Relaxed surfaces of Zr2Cd3 (I4/mmm)

Miller indices refer to the conventional cell with roughly a = 3.2 Å, c = 21.6 Å. A slab's termination, or an adsorbate's site, needn't be the most stable one. Unless it was free, the lattice is the bulk crystal's, which may come from another functional.

A (001) slab (3 Cd and 2 Zr atoms, net moment 1.3 μB), relaxed in r2SCAN:
5
Lattice="3.16 0 0 0 3.16 0 0 0 23.6571" pbc="T T F"
Cd 0 0 7.588
Zr 1.58 1.58 9.672
Cd 0 0 11.829
Zr 1.58 1.58 13.985
Cd 0 0 16.069

A (001) slab with H added as an adsorbate (12 Cd, 1 H and 8 Zr atoms, net moment 3.9 μB), relaxed in r2SCAN with the first 12 atoms held:
21
Lattice="6.32 0 0 0 6.32 0 0 0 23.6571" pbc="T T F"
Cd 0 0 6.339
Cd 3.16 0 6.339
Cd 0 3.16 6.339
Cd 3.16 3.16 6.339
Zr 1.58 1.58 8.423
Zr 4.74 1.58 8.423
Zr 1.58 4.74 8.423
Zr 4.74 4.74 8.423
Cd 0 0 10.579
Cd 3.16 0 10.579
Cd 0 3.16 10.579
Cd 3.16 3.16 10.579
Zr 4.74 1.58 12.712
Zr 1.58 4.74 12.712
Zr 4.74 4.74 12.742
Zr 1.58 1.58 12.898
Cd 3.218 3.218 14.811
Cd 6.262 3.218 14.811
Cd 3.218 6.262 14.811
Cd 6.262 6.262 14.811
H 1.58 1.58 14.996

A (001) slab with OH added as an adsorbate (12 Cd, 1 H, 1 O and 8 Zr atoms, net moment 4.9 μB), relaxed in r2SCAN with the first 12 atoms held:
22
Lattice="6.32 0 0 0 6.32 0 0 0 23.6571" pbc="T T F"
Cd 0 0 6.339
Cd 3.16 0 6.339
Cd 0 3.16 6.339
Cd 3.16 3.16 6.339
Zr 1.58 1.58 8.423
Zr 4.74 1.58 8.423
Zr 1.58 4.74 8.423
Zr 4.74 4.74 8.423
Cd 0 0 10.579
Cd 3.16 0 10.579
Cd 0 3.16 10.579
Cd 3.16 3.16 10.579
Zr 1.584 1.58 12.675
Zr 4.732 1.58 12.694
Zr 1.618 4.74 12.781
Zr 4.708 4.74 12.793
Cd 0.007 0.003 14.787
Cd 0.007 3.157 14.788
Cd 3.156 3.169 14.969
Cd 3.156 6.309 14.969
O 3.018 1.58 16.526
H 3.774 1.579 17.121

A (001) slab with OH added as an adsorbate (12 Cd, 1 H, 1 O and 8 Zr atoms, net moment 4.7 μB), relaxed in r2SCAN with the first 12 atoms held:
22
Lattice="6.32 0 0 0 6.32 0 0 0 23.6571" pbc="T T F"
Cd 0 0 6.339
Cd 3.16 0 6.339
Cd 0 3.16 6.339
Cd 3.16 3.16 6.339
Zr 1.58 1.58 8.423
Zr 4.74 1.58 8.423
Zr 1.58 4.74 8.423
Zr 4.74 4.74 8.423
Cd 0 0 10.579
Cd 3.16 0 10.579
Cd 0 3.16 10.579
Cd 3.16 3.16 10.579
Zr 1.58 1.58 12.602
Zr 4.74 1.58 12.747
Zr 1.58 4.74 12.747
Zr 4.74 4.74 12.887
Cd 0.028 0.028 14.898
Cd 3.132 0.028 14.898
Cd 0.028 3.132 14.898
Cd 3.132 3.132 14.898
O 1.58 1.58 16.177
H 1.58 1.58 17.145
